Relaxed surfaces of Zr4Cu3As8 (P-42m)

Miller indices refer to the conventional cell with roughly a = 5.3 Å, c = 9.3 Å. A slab's termination, or an adsorbate's site, needn't be the most stable one. Unless it was free, the lattice is the bulk crystal's, which may come from another functional.

A (101) slab (16 As, 6 Cu and 8 Zr atoms), relaxed in r2SCAN with the first 15 atoms held:
30
Lattice="5.3257 0 0 0 10.799 0 0 0 22.7021" pbc="T T F"
As 4.02 10.196 9.861
Zr 1.357 5.253 10.12
As 0 2.773 10.215
As 2.663 2.773 10.215
Cu 2.663 8.173 10.215
Zr 1.357 0.293 10.31
As 4.02 6.149 10.569
As 1.306 8.908 12.133
Zr 3.968 3.966 12.392
As 0 1.46 12.532
As 2.663 1.46 12.532
Cu 0 6.859 12.532
Cu 2.663 6.859 12.532
Zr 3.968 9.753 12.672
As 1.306 4.811 12.93
As 1.357 0.617 7.52
As 0.079 4.09 7.73
As 2.637 4.105 7.692
Zr 4.007 6.464 8.023
As 1.381 7.326 8.047
Cu 2.648 9.405 8.036
Zr 3.971 1.52 8.145
Cu 0.076 9.361 8.099
Zr 1.374 2.644 14.618
Cu 3.05 5.555 14.587
As 4.016 7.7 14.636
Zr 1.379 8.618 14.686
As 2.738 0.135 15.038
As 0.001 0.112 15.082
As 3.964 3.492 15.194

A (101) slab (16 As, 6 Cu and 8 Zr atoms), relaxed in r2SCAN with the first 15 atoms held:
30
Lattice="5.3257 0 0 0 10.799 0 0 0 22.7021" pbc="T T F"
As 1.357 0.617 6.27
As 2.637 4.105 6.442
As 0.079 4.09 6.48
Zr 4.007 6.464 6.773
As 1.381 7.326 6.797
Cu 0.076 9.361 6.849
Cu 2.648 9.405 6.786
Zr 3.971 1.52 6.895
As 4.02 10.196 8.611
Zr 1.357 5.253 8.87
As 0 2.773 8.965
As 2.663 2.773 8.965
Cu 2.663 8.173 8.965
Zr 1.357 0.293 9.06
As 4.02 6.149 9.319
As 1.272 8.911 10.793
Zr 4 3.959 11.169
Cu 2.683 6.956 11.249
As 0.015 1.459 11.318
As 2.659 1.46 11.315
Cu 5.246 6.895 11.375
Zr 3.977 9.823 11.422
As 1.324 4.887 11.667
Cu 3.078 5.618 13.295
Zr 1.385 2.709 13.37
As 4.009 7.775 13.41
Zr 1.376 8.671 13.385
As 0.004 0.162 13.825
As 2.726 0.182 13.794
As 3.974 3.55 13.955

A (101) slab (16 As, 6 Cu and 8 Zr atoms), relaxed in r2SCAN with the first 15 atoms held:
30
Lattice="5.3257 0 0 0 10.799 0 0 0 22.7021" pbc="T T F"
As 3.964 3.492 6.258
As 0.001 0.112 6.37
As 2.738 0.135 6.414
Zr 1.374 2.644 6.834
As 4.016 7.7 6.816
Zr 1.379 8.618 6.766
Cu 3.05 5.555 6.865
As 1.306 4.811 8.522
Zr 3.968 9.753 8.781
As 0 1.46 8.921
As 2.663 1.46 8.921
Cu 0 6.859 8.921
Cu 2.663 6.859 8.921
Zr 3.968 3.966 9.061
As 1.306 8.908 9.319
As 4.019 6.13 10.813
Zr 1.333 0.279 11.164
Cu 2.523 8.066 11.245
As 2.661 2.767 11.297
As 5.315 2.772 11.301
Zr 1.354 5.208 11.344
As 3.998 10.136 11.561
Zr 3.961 1.449 13.32
Cu 0.056 9.317 13.334
Zr 3.992 6.436 13.383
As 1.363 7.283 13.402
Cu 2.643 9.359 13.396
As 0.057 4.057 13.729
As 2.633 4.078 13.775
As 1.342 0.558 13.947

A (101) slab with O added as an adsorbate (32 As, 12 Cu, 1 O and 16 Zr atoms), relaxed in r2SCAN with the first 30 atoms held:
61
Lattice="10.6514 0 0 0 10.799 0 0 0 22.7021" pbc="T T F"
As 3.964 3.492 6.258
As 9.289 3.492 6.258
As 0.001 0.112 6.37
As 2.738 0.135 6.414
As 5.327 0.112 6.37
As 8.063 0.135 6.414
Zr 1.374 2.644 6.834
Zr 6.7 2.644 6.834
As 4.016 7.7 6.816
As 9.341 7.7 6.816
Zr 1.379 8.618 6.766
Zr 6.705 8.618 6.766
Cu 3.05 5.555 6.865
Cu 8.375 5.555 6.865
As 1.306 4.811 8.522
As 6.632 4.811 8.522
Zr 3.968 9.753 8.781
Zr 9.294 9.753 8.781
As 0 1.46 8.921
As 2.663 1.46 8.921
As 5.326 1.46 8.921
As 7.989 1.46 8.921
Cu 0 6.859 8.921
Cu 2.663 6.859 8.921
Cu 5.326 6.859 8.921
Cu 7.989 6.859 8.921
Zr 3.968 3.966 9.061
Zr 9.294 3.966 9.061
As 1.306 8.908 9.319
As 6.632 8.908 9.319
As 4.018 6.09 10.783
As 9.338 6.151 10.838
Zr 1.292 0.264 11.171
Zr 6.697 0.266 11.164
Cu 2.602 8.083 11.191
As 2.652 2.757 11.28
As 5.313 2.759 11.283
As 7.982 2.765 11.277
As 10.638 2.774 11.287
Zr 1.337 5.212 11.315
Zr 6.671 5.202 11.303
Cu 7.877 8.102 11.284
As 4.003 10.156 11.548
As 9.326 10.121 11.573
As 6.546 7.264 13.246
Zr 3.964 1.417 13.295
Zr 9.285 1.488 13.312
Zr 3.983 6.398 13.338
As 1.458 7.303 13.25
Cu 5.386 9.357 13.32
Cu 2.613 9.404 13.36
Zr 9.286 6.647 13.529
Cu 0.061 9.383 13.535
Cu 7.924 9.37 13.538
As 2.566 4.033 13.726
As 5.419 4.016 13.699
As 0.087 4.08 13.718
As 7.896 4.073 13.736
As 1.342 0.607 13.973
As 6.657 0.594 13.961
O 9.34 8.262 14.544

A (101) slab with O added as an adsorbate (32 As, 12 Cu, 1 O and 16 Zr atoms), relaxed in r2SCAN with the first 30 atoms held:
61
Lattice="10.6514 0 0 0 10.799 0 0 0 22.7021" pbc="T T F"
As 1.357 0.617 6.27
As 6.683 0.617 6.27
As 2.637 4.105 6.442
As 7.962 4.105 6.442
As 0.079 4.09 6.48
As 5.404 4.09 6.48
Zr 4.007 6.464 6.773
Zr 9.333 6.464 6.773
As 1.381 7.326 6.797
As 6.707 7.326 6.797
Cu 0.076 9.361 6.849
Cu 2.648 9.405 6.786
Cu 5.402 9.361 6.849
Cu 7.974 9.405 6.786
Zr 3.971 1.52 6.895
Zr 9.297 1.52 6.895
As 4.02 10.196 8.611
As 9.345 10.196 8.611
Zr 1.357 5.253 8.87
Zr 6.683 5.253 8.87
As 0 2.773 8.965
As 2.663 2.773 8.965
As 5.326 2.773 8.965
As 7.989 2.773 8.965
Cu 2.663 8.173 8.965
Cu 7.989 8.173 8.965
Zr 1.357 0.293 9.06
Zr 6.683 0.293 9.06
As 4.02 6.149 9.319
As 9.345 6.149 9.319
As 6.642 8.901 10.813
As 1.313 8.976 10.768
Zr 4.009 3.963 11.165
Zr 9.283 3.997 11.215
Cu 0.033 6.915 11.219
Cu 2.689 6.952 11.229
As 0.002 1.474 11.307
As 2.662 1.464 11.305
As 5.347 1.453 11.319
As 7.987 1.459 11.324
Cu 8.042 6.912 11.307
Cu 5.285 6.91 11.352
Zr 3.998 9.808 11.385
Zr 9.3 9.789 11.417
As 1.318 4.87 11.645
As 6.644 4.888 11.665
As 9.507 7.642 13.211
Zr 1.378 2.756 13.348
Cu 2.995 5.583 13.305
As 3.934 7.726 13.311
Zr 1.368 8.672 13.338
Zr 6.7 2.723 13.381
Zr 6.734 8.403 13.613
Cu 8.024 5.699 13.715
As 2.786 0.217 13.759
As 5.261 0.162 13.772
As 8.127 0.165 13.779
As 10.601 0.199 13.818
As 9.247 3.647 13.942
As 3.959 3.551 13.956
O 6.914 6.993 14.771

A (101) slab with O added as an adsorbate (32 As, 12 Cu, 1 O and 16 Zr atoms), relaxed in r2SCAN with the first 30 atoms held:
61
Lattice="10.6514 0 0 0 10.799 0 0 0 22.7021" pbc="T T F"
As 3.964 3.492 6.258
As 9.289 3.492 6.258
As 0.001 0.112 6.37
As 2.738 0.135 6.414
As 5.327 0.112 6.37
As 8.063 0.135 6.414
Zr 1.374 2.644 6.834
Zr 6.7 2.644 6.834
As 4.016 7.7 6.816
As 9.341 7.7 6.816
Zr 1.379 8.618 6.766
Zr 6.705 8.618 6.766
Cu 3.05 5.555 6.865
Cu 8.375 5.555 6.865
As 1.306 4.811 8.522
As 6.632 4.811 8.522
Zr 3.968 9.753 8.781
Zr 9.294 9.753 8.781
As 0 1.46 8.921
As 2.663 1.46 8.921
As 5.326 1.46 8.921
As 7.989 1.46 8.921
Cu 0 6.859 8.921
Cu 2.663 6.859 8.921
Cu 5.326 6.859 8.921
Cu 7.989 6.859 8.921
Zr 3.968 3.966 9.061
Zr 9.294 3.966 9.061
As 1.306 8.908 9.319
As 6.632 8.908 9.319
As 4.018 6.122 10.839
As 9.343 6.107 10.801
Zr 1.328 0.275 11.137
Zr 6.664 0.282 11.141
Cu 7.858 8.055 11.229
As 2.659 2.767 11.302
As 5.315 2.774 11.315
As 7.986 2.763 11.272
As 10.639 2.769 11.275
Zr 1.372 5.218 11.318
Zr 6.651 5.217 11.335
Cu 2.563 8.037 11.255
As 9.326 10.145 11.54
As 4.004 10.093 11.584
Zr 3.96 1.422 13.309
Zr 9.294 1.431 13.298
As 1.292 7.289 13.325
Cu 0.01 9.322 13.337
Cu 5.481 9.349 13.289
Cu 2.536 9.39 13.349
Zr 9.322 6.424 13.362
As 6.757 7.306 13.357
Cu 8.015 9.373 13.393
As 0.085 4.008 13.712
As 2.554 3.961 13.698
As 5.447 3.958 13.698
As 7.917 4.024 13.737
Zr 3.998 6.473 13.837
As 1.312 0.571 13.947
As 6.695 0.569 13.949
O 4.102 6.757 15.563

A (101) slab with O2H added as an adsorbate (32 As, 12 Cu, 1 H, 2 O and 16 Zr atoms), relaxed in r2SCAN with the first 30 atoms held:
63
Lattice="10.6514 0 0 0 10.799 0 0 0 22.7021" pbc="T T F"
As 1.357 0.617 6.27
As 6.683 0.617 6.27
As 2.637 4.105 6.442
As 7.962 4.105 6.442
As 0.079 4.09 6.48
As 5.404 4.09 6.48
Zr 4.007 6.464 6.773
Zr 9.333 6.464 6.773
As 1.381 7.326 6.797
As 6.707 7.326 6.797
Cu 0.076 9.361 6.849
Cu 2.648 9.405 6.786
Cu 5.402 9.361 6.849
Cu 7.974 9.405 6.786
Zr 3.971 1.52 6.895
Zr 9.297 1.52 6.895
As 4.02 10.196 8.611
As 9.345 10.196 8.611
Zr 1.357 5.253 8.87
Zr 6.683 5.253 8.87
As 0 2.773 8.965
As 2.663 2.773 8.965
As 5.326 2.773 8.965
As 7.989 2.773 8.965
Cu 2.663 8.173 8.965
Cu 7.989 8.173 8.965
Zr 1.357 0.293 9.06
Zr 6.683 0.293 9.06
As 4.02 6.149 9.319
As 9.345 6.149 9.319
As 1.304 8.914 10.824
As 6.621 8.956 10.77
Zr 3.972 3.981 11.2
Zr 9.319 3.957 11.165
Cu 8.007 6.954 11.237
As 0.017 1.462 11.304
As 2.656 1.464 11.313
As 5.333 1.477 11.293
As 7.983 1.467 11.299
Cu 2.691 6.931 11.284
Cu 5.323 6.906 11.261
Cu 10.594 6.905 11.364
Zr 3.976 9.813 11.411
Zr 9.313 9.821 11.394
As 1.307 4.882 11.663
As 6.644 4.876 11.653
As 4.128 7.692 13.247
Zr 6.699 2.732 13.35
Cu 8.358 5.596 13.301
As 9.268 7.761 13.329
Zr 6.693 8.691 13.347
Zr 1.371 2.714 13.368
Cu 2.848 5.643 13.467
Zr 1.354 8.548 13.534
As 2.771 0.195 13.751
As 5.3 0.181 13.825
As 8.088 0.202 13.764
As 10.615 0.16 13.801
As 9.282 3.547 13.957
As 3.941 3.591 13.955
O 1.412 6.891 14.812
H 2.979 7.736 15.564
O 2.024 7.946 15.63

A (101) slab with O2H added as an adsorbate (32 As, 12 Cu, 1 H, 2 O and 16 Zr atoms), relaxed in r2SCAN with the first 30 atoms held:
63
Lattice="10.6514 0 0 0 10.799 0 0 0 22.7021" pbc="T T F"
As 3.964 3.492 6.258
As 9.289 3.492 6.258
As 0.001 0.112 6.37
As 2.738 0.135 6.414
As 5.327 0.112 6.37
As 8.063 0.135 6.414
Zr 1.374 2.644 6.834
Zr 6.7 2.644 6.834
As 4.016 7.7 6.816
As 9.341 7.7 6.816
Zr 1.379 8.618 6.766
Zr 6.705 8.618 6.766
Cu 3.05 5.555 6.865
Cu 8.375 5.555 6.865
As 1.306 4.811 8.522
As 6.632 4.811 8.522
Zr 3.968 9.753 8.781
Zr 9.294 9.753 8.781
As 0 1.46 8.921
As 2.663 1.46 8.921
As 5.326 1.46 8.921
As 7.989 1.46 8.921
Cu 0 6.859 8.921
Cu 2.663 6.859 8.921
Cu 5.326 6.859 8.921
Cu 7.989 6.859 8.921
Zr 3.968 3.966 9.061
Zr 9.294 3.966 9.061
As 1.306 8.908 9.319
As 6.632 8.908 9.319
As 4.022 6.121 10.85
As 9.341 6.108 10.803
Zr 1.324 0.277 11.141
Zr 6.67 0.28 11.144
Cu 7.866 8.064 11.225
As 2.656 2.757 11.286
As 5.313 2.752 11.282
As 7.988 2.756 11.273
As 10.632 2.758 11.269
Zr 1.352 5.197 11.315
Zr 6.661 5.197 11.341
Cu 2.578 8.042 11.255
As 9.327 10.144 11.536
As 4.002 10.106 11.569
Cu 5.495 9.336 13.244
Zr 3.97 1.427 13.296
Zr 9.29 1.433 13.303
As 1.297 7.282 13.313
As 6.734 7.287 13.322
Cu 2.525 9.391 13.333
Zr 9.313 6.408 13.368
Cu 0 9.33 13.353
Cu 8.022 9.362 13.402
Zr 4.003 6.414 13.621
As 0.06 4.026 13.717
As 2.57 3.963 13.673
As 5.413 3.989 13.73
As 7.926 4.044 13.751
As 6.687 0.561 13.949
As 1.321 0.575 13.956
O 4.249 7.488 15.326
O 3.355 6.42 15.8
H 2.48 6.853 15.778

A (201) slab with O added as an adsorbate (64 As, 24 Cu, 1 O and 32 Zr atoms), relaxed in r2SCAN with the first 63 atoms held:
121
Lattice="10.6514 0 0 0 19.5291 0 0 0 25.2477" pbc="T T F"
Cu 2.892 8.902 6.8
Cu 2.428 18.628 6.835
As 4.03 6.922 6.907
As 1.281 16.656 6.905
As 9.322 7.023 7.081
As 6.675 16.768 7.093
Zr 1.327 6.115 7.244
Zr 6.702 6.12 7.206
Zr 4.009 15.898 7.233
Zr 9.241 15.874 7.161
As 5.31 3.792 7.27
As 8.046 3.77 7.34
As 10.629 3.789 7.296
As 7.945 13.525 7.28
As 2.644 13.553 7.296
As 2.719 3.78 7.362
As 0.053 13.533 7.371
As 5.382 13.536 7.361
As 3.968 0.44 7.924
As 9.325 0.458 7.912
As 1.313 10.238 7.865
As 6.647 10.214 7.897
Zr 6.674 1.43 8.302
Zr 1.312 1.47 8.329
Zr 9.254 11.179 8.327
Zr 3.992 11.2 8.352
Cu 0.095 18.076 8.637
Cu 5.245 8.308 8.681
Cu 7.982 8.33 8.744
Cu 7.979 18.086 8.697
Cu 10.643 8.332 8.757
Cu 2.582 8.252 9.047
Cu 2.827 18.049 9.078
Zr 3.981 5.455 9.394
Zr 9.293 5.462 9.385
Zr 1.364 15.185 9.418
Zr 6.679 15.208 9.386
As 9.351 16.127 9.734
As 1.283 6.385 9.827
As 6.604 6.443 9.778
As 4.016 16.111 9.801
As 0.001 12.834 10.049
As 2.655 3.101 10.076
As 5.329 3.095 10.051
As 7.964 3.096 10.052
As 10.643 3.102 10.088
As 2.653 12.831 10.087
As 5.325 12.842 10.087
As 7.991 12.84 10.073
As 6.63 19.23 10.442
As 4.024 9.455 10.536
As 9.352 9.469 10.505
As 1.316 19.279 10.518
Zr 3.989 0.712 10.727
Zr 9.278 0.723 10.701
Zr 1.34 10.448 10.725
Zr 6.67 10.449 10.685
Cu 8.041 7.612 11.298
Cu 7.965 17.37 11.273
Cu 2.715 7.56 11.449
Cu 0.044 17.344 11.353
Cu 5.369 17.358 11.394
Cu 2.639 17.331 11.475
Zr 6.675 4.731 12.018
Zr 3.962 14.458 12.042
Zr 9.306 14.49 12.028
Zr 1.353 4.73 12.057
As 4.038 5.717 12.232
As 9.359 5.729 12.206
As 6.645 15.411 12.199
As 1.305 15.462 12.272
As 0.008 2.328 12.674
As 2.664 2.339 12.667
As 5.342 2.337 12.69
As 7.986 2.334 12.676
As 0.002 12.095 12.673
As 2.642 12.092 12.672
As 5.328 12.088 12.655
As 7.981 12.089 12.651
As 6.613 8.796 12.917
As 1.284 8.746 12.964
As 9.334 18.522 12.978
As 4.012 18.64 12.964
Zr 9.307 9.722 13.345
Zr 1.344 19.473 13.35
Zr 6.703 19.469 13.329
Zr 3.973 9.725 13.356
Cu 7.913 6.93 13.697
Cu 5.277 16.604 13.911
Cu 7.994 16.648 13.868
Cu 2.668 6.864 13.994
Cu 5.32 6.863 13.983
Cu 2.669 16.605 13.972
Cu 10.58 6.887 14.056
Zr 3.945 4.014 14.393
Zr 9.331 4.007 14.375
Zr 6.669 13.746 14.401
Zr 1.339 13.764 14.414
As 1.337 4.989 14.841
As 3.99 14.712 14.823
As 9.267 14.69 14.818
As 6.643 4.962 14.873
As 0.146 1.705 15.36
As 2.604 1.69 15.439
As 5.433 1.678 15.363
As 7.908 1.68 15.371
As 2.731 11.423 15.381
As 5.304 11.404 15.425
As 8.051 11.408 15.358
As 10.629 11.399 15.429
Zr 1.384 9.077 15.533
Zr 6.653 9.079 15.496
Zr 3.965 18.819 15.536
As 6.53 17.828 15.589
As 1.468 17.9 15.592
As 4 8.169 15.662
As 9.362 8.264 15.83
Zr 9.389 18.779 15.752
Cu 8.216 6.29 15.95
Cu 8.47 16.297 16.28
O 9.213 17.775 17.286

A (201) slab with O added as an adsorbate (64 As, 24 Cu, 1 O and 32 Zr atoms), relaxed in r2SCAN with the first 63 atoms held:
121
Lattice="10.6514 0 0 0 19.5291 0 0 0 25.2477" pbc="T T F"
Cu 2.892 8.902 6.8
Cu 2.428 18.628 6.835
As 4.03 6.922 6.907
As 1.281 16.656 6.905
As 9.322 7.023 7.081
As 6.675 16.768 7.093
Zr 1.327 6.115 7.244
Zr 6.702 6.12 7.206
Zr 4.009 15.898 7.233
Zr 9.241 15.874 7.161
As 5.31 3.792 7.27
As 8.046 3.77 7.34
As 10.629 3.789 7.296
As 7.945 13.525 7.28
As 2.644 13.553 7.296
As 2.719 3.78 7.362
As 0.053 13.533 7.371
As 5.382 13.536 7.361
As 3.968 0.44 7.924
As 9.325 0.458 7.912
As 1.313 10.238 7.865
As 6.647 10.214 7.897
Zr 6.674 1.43 8.302
Zr 1.312 1.47 8.329
Zr 9.254 11.179 8.327
Zr 3.992 11.2 8.352
Cu 0.095 18.076 8.637
Cu 5.245 8.308 8.681
Cu 7.982 8.33 8.744
Cu 7.979 18.086 8.697
Cu 10.643 8.332 8.757
Cu 2.582 8.252 9.047
Cu 2.827 18.049 9.078
Zr 3.981 5.455 9.394
Zr 9.293 5.462 9.385
Zr 1.364 15.185 9.418
Zr 6.679 15.208 9.386
As 9.351 16.127 9.734
As 1.283 6.385 9.827
As 6.604 6.443 9.778
As 4.016 16.111 9.801
As 0.001 12.834 10.049
As 2.655 3.101 10.076
As 5.329 3.095 10.051
As 7.964 3.096 10.052
As 10.643 3.102 10.088
As 2.653 12.831 10.087
As 5.325 12.842 10.087
As 7.991 12.84 10.073
As 6.63 19.23 10.442
As 4.024 9.455 10.536
As 9.352 9.469 10.505
As 1.316 19.279 10.518
Zr 3.989 0.712 10.727
Zr 9.278 0.723 10.701
Zr 1.34 10.448 10.725
Zr 6.67 10.449 10.685
Cu 8.041 7.612 11.298
Cu 7.965 17.37 11.273
Cu 2.715 7.56 11.449
Cu 0.044 17.344 11.353
Cu 5.369 17.358 11.394
Cu 2.639 17.331 11.475
Zr 6.672 4.731 12.016
Zr 3.958 14.456 12.042
Zr 9.31 14.483 12.021
Zr 1.348 4.725 12.055
As 4.034 5.714 12.231
As 9.357 5.732 12.202
As 6.635 15.409 12.207
As 1.308 15.465 12.282
As 5.321 12.082 12.646
As 0.009 2.323 12.695
As 2.657 2.33 12.665
As 5.333 2.333 12.687
As 7.981 2.335 12.688
As 0.002 12.093 12.678
As 2.642 12.088 12.675
As 7.984 12.086 12.651
As 6.612 8.794 12.917
As 1.283 8.744 12.964
As 4.02 18.618 12.986
As 9.339 18.57 12.966
Zr 9.307 9.72 13.345
Zr 6.715 19.47 13.323
Zr 3.97 9.719 13.356
Zr 1.328 19.456 13.367
Cu 7.914 6.93 13.701
Cu 8.101 16.672 13.712
Cu 2.667 6.863 13.995
Cu 5.315 6.863 13.982
Cu 2.684 16.61 13.987
Cu 5.365 16.635 13.996
Cu 10.582 6.889 14.052
Zr 3.933 4.012 14.388
Zr 9.325 4.029 14.366
Zr 6.645 13.725 14.397
Zr 1.347 13.761 14.424
As 1.334 4.99 14.841
As 4.002 14.714 14.821
As 9.301 14.742 14.82
As 6.635 4.964 14.872
As 0.12 1.701 15.317
As 7.891 1.696 15.317
As 2.585 1.687 15.446
As 5.412 1.677 15.351
As 2.732 11.419 15.381
As 5.3 11.4 15.428
As 8.053 11.408 15.356
As 10.628 11.396 15.437
Zr 1.381 9.073 15.534
Zr 6.651 9.078 15.497
As 1.445 17.876 15.625
Zr 3.92 18.819 15.564
As 3.999 8.168 15.663
As 6.523 17.937 15.748
As 9.359 8.258 15.828
Zr 9.366 18.774 15.923
Cu 8.197 6.293 15.96
Cu 7.823 16.065 15.991
O 9.366 18.786 17.677

A (201) slab with O2H added as an adsorbate (64 As, 24 Cu, 1 H, 2 O and 32 Zr atoms), relaxed in r2SCAN with the first 63 atoms held:
123
Lattice="10.6514 0 0 0 19.5291 0 0 0 25.2477" pbc="T T F"
Cu 2.892 8.902 6.8
Cu 2.428 18.628 6.835
As 4.03 6.922 6.907
As 1.281 16.656 6.905
As 9.322 7.023 7.081
As 6.675 16.768 7.093
Zr 1.327 6.115 7.244
Zr 6.702 6.12 7.206
Zr 4.009 15.898 7.233
Zr 9.241 15.874 7.161
As 5.31 3.792 7.27
As 8.046 3.77 7.34
As 10.629 3.789 7.296
As 7.945 13.525 7.28
As 2.644 13.553 7.296
As 2.719 3.78 7.362
As 0.053 13.533 7.371
As 5.382 13.536 7.361
As 3.968 0.44 7.924
As 9.325 0.458 7.912
As 1.313 10.238 7.865
As 6.647 10.214 7.897
Zr 6.674 1.43 8.302
Zr 1.312 1.47 8.329
Zr 9.254 11.179 8.327
Zr 3.992 11.2 8.352
Cu 0.095 18.076 8.637
Cu 5.245 8.308 8.681
Cu 7.982 8.33 8.744
Cu 7.979 18.086 8.697
Cu 10.643 8.332 8.757
Cu 2.582 8.252 9.047
Cu 2.827 18.049 9.078
Zr 3.981 5.455 9.394
Zr 9.293 5.462 9.385
Zr 1.364 15.185 9.418
Zr 6.679 15.208 9.386
As 9.351 16.127 9.734
As 1.283 6.385 9.827
As 6.604 6.443 9.778
As 4.016 16.111 9.801
As 0.001 12.834 10.049
As 2.655 3.101 10.076
As 5.329 3.095 10.051
As 7.964 3.096 10.052
As 10.643 3.102 10.088
As 2.653 12.831 10.087
As 5.325 12.842 10.087
As 7.991 12.84 10.073
As 6.63 19.23 10.442
As 4.024 9.455 10.536
As 9.352 9.469 10.505
As 1.316 19.279 10.518
Zr 3.989 0.712 10.727
Zr 9.278 0.723 10.701
Zr 1.34 10.448 10.725
Zr 6.67 10.449 10.685
Cu 8.041 7.612 11.298
Cu 7.965 17.37 11.273
Cu 2.715 7.56 11.449
Cu 0.044 17.344 11.353
Cu 5.369 17.358 11.394
Cu 2.639 17.331 11.475
Zr 6.676 4.728 12.018
Zr 3.96 14.454 12.044
Zr 9.313 14.476 12.018
Zr 1.359 4.732 12.057
As 4.04 5.715 12.236
As 9.36 5.728 12.206
As 6.647 15.412 12.205
As 1.304 15.466 12.283
As 0.008 2.342 12.647
As 2.665 2.342 12.662
As 5.336 2.339 12.682
As 7.982 2.336 12.669
As 0.007 12.09 12.675
As 2.644 12.086 12.671
As 5.332 12.086 12.658
As 7.984 12.085 12.653
As 6.616 8.796 12.919
As 1.286 8.742 12.967
As 4.01 18.625 12.972
As 9.337 18.554 12.982
Zr 9.311 9.721 13.349
Zr 1.342 19.499 13.338
Zr 6.696 19.49 13.314
Zr 3.977 9.722 13.359
Cu 7.912 6.926 13.696
Cu 8.044 16.654 13.78
Cu 5.287 16.604 13.935
Cu 2.668 6.854 13.998
Cu 5.324 6.853 13.99
Cu 2.664 16.6 13.992
Cu 10.582 6.879 14.059
Zr 3.943 3.999 14.398
Zr 9.336 3.996 14.371
Zr 1.353 13.748 14.419
Zr 6.676 13.738 14.41
As 1.335 4.977 14.845
As 3.996 14.705 14.831
As 9.293 14.697 14.818
As 6.649 4.949 14.876
As 7.932 1.651 15.334
As 5.409 1.648 15.377
As 0.11 1.671 15.387
As 2.605 1.667 15.44
As 2.734 11.415 15.393
As 5.312 11.402 15.428
As 8.055 11.405 15.367
As 10.639 11.394 15.442
Zr 1.388 9.072 15.537
Zr 6.659 9.075 15.499
Zr 3.936 18.823 15.538
As 1.419 17.906 15.588
As 6.528 17.851 15.627
As 4.004 8.163 15.663
Zr 9.424 18.779 15.669
As 9.364 8.259 15.832
Cu 8.224 6.281 15.944
Cu 8.21 16.243 16.152
O 9.329 17.532 17.368
H 7.708 18.549 17.735
O 8.661 18.767 17.834

A (201) slab with O2H added as an adsorbate (64 As, 24 Cu, 1 H, 2 O and 32 Zr atoms), relaxed in r2SCAN with the first 63 atoms held:
123
Lattice="10.6514 0 0 0 19.5291 0 0 0 25.2477" pbc="T T F"
Cu 2.892 8.902 6.8
Cu 2.428 18.628 6.835
As 4.03 6.922 6.907
As 1.281 16.656 6.905
As 9.322 7.023 7.081
As 6.675 16.768 7.093
Zr 1.327 6.115 7.244
Zr 6.702 6.12 7.206
Zr 4.009 15.898 7.233
Zr 9.241 15.874 7.161
As 5.31 3.792 7.27
As 8.046 3.77 7.34
As 10.629 3.789 7.296
As 7.945 13.525 7.28
As 2.644 13.553 7.296
As 2.719 3.78 7.362
As 0.053 13.533 7.371
As 5.382 13.536 7.361
As 3.968 0.44 7.924
As 9.325 0.458 7.912
As 1.313 10.238 7.865
As 6.647 10.214 7.897
Zr 6.674 1.43 8.302
Zr 1.312 1.47 8.329
Zr 9.254 11.179 8.327
Zr 3.992 11.2 8.352
Cu 0.095 18.076 8.637
Cu 5.245 8.308 8.681
Cu 7.982 8.33 8.744
Cu 7.979 18.086 8.697
Cu 10.643 8.332 8.757
Cu 2.582 8.252 9.047
Cu 2.827 18.049 9.078
Zr 3.981 5.455 9.394
Zr 9.293 5.462 9.385
Zr 1.364 15.185 9.418
Zr 6.679 15.208 9.386
As 9.351 16.127 9.734
As 1.283 6.385 9.827
As 6.604 6.443 9.778
As 4.016 16.111 9.801
As 0.001 12.834 10.049
As 2.655 3.101 10.076
As 5.329 3.095 10.051
As 7.964 3.096 10.052
As 10.643 3.102 10.088
As 2.653 12.831 10.087
As 5.325 12.842 10.087
As 7.991 12.84 10.073
As 6.63 19.23 10.442
As 4.024 9.455 10.536
As 9.352 9.469 10.505
As 1.316 19.279 10.518
Zr 3.989 0.712 10.727
Zr 9.278 0.723 10.701
Zr 1.34 10.448 10.725
Zr 6.67 10.449 10.685
Cu 8.041 7.612 11.298
Cu 7.965 17.37 11.273
Cu 2.715 7.56 11.449
Cu 0.044 17.344 11.353
Cu 5.369 17.358 11.394
Cu 2.639 17.331 11.475
Zr 6.665 4.73 12.017
Zr 3.955 14.457 12.039
Zr 9.312 14.468 12.016
Zr 1.348 4.727 12.056
As 4.033 5.715 12.236
As 9.353 5.726 12.202
As 6.644 15.412 12.213
As 1.3 15.469 12.285
As 7.975 2.346 12.643
As 10.65 2.338 12.645
As 5.32 12.082 12.646
As 2.66 2.333 12.677
As 5.329 2.337 12.711
As 0.006 12.088 12.679
As 2.646 12.085 12.672
As 7.982 12.082 12.654
As 6.612 8.791 12.919
As 9.334 18.585 12.93
As 1.283 8.741 12.966
As 4.014 18.589 13.038
Zr 9.309 9.722 13.35
Zr 1.355 19.482 13.339
Zr 6.68 19.502 13.303
Zr 3.973 9.716 13.359
Cu 7.923 6.929 13.7
Cu 8.069 16.675 13.699
Cu 2.661 6.856 13.999
Cu 5.325 6.853 13.987
Cu 2.658 16.615 14.034
Cu 10.577 6.88 14.051
Cu 5.35 16.652 14.055
Zr 3.921 4.025 14.394
Zr 9.309 3.988 14.366
Zr 1.358 13.748 14.422
Zr 6.644 13.715 14.403
As 1.318 4.981 14.844
As 4.004 14.727 14.837
As 9.317 14.709 14.805
As 6.638 4.944 14.878
As 5.417 1.662 15.298
As 7.933 1.639 15.428
As 0.069 1.661 15.373
As 2.555 1.691 15.375
As 2.731 11.411 15.385
As 5.306 11.393 15.434
As 8.055 11.403 15.367
Zr 1.381 9.067 15.536
Zr 6.656 9.073 15.5
As 10.635 11.391 15.454
Zr 9.346 18.811 15.487
As 1.282 17.891 15.575
As 4 8.159 15.664
As 6.678 17.965 15.731
As 9.36 8.252 15.83
Zr 3.874 18.799 15.821
Cu 8.191 6.288 15.956
Cu 7.919 16.067 15.979
O 4.019 17.762 17.805
O 4.038 19.231 17.795
H 4.956 17.545 17.958
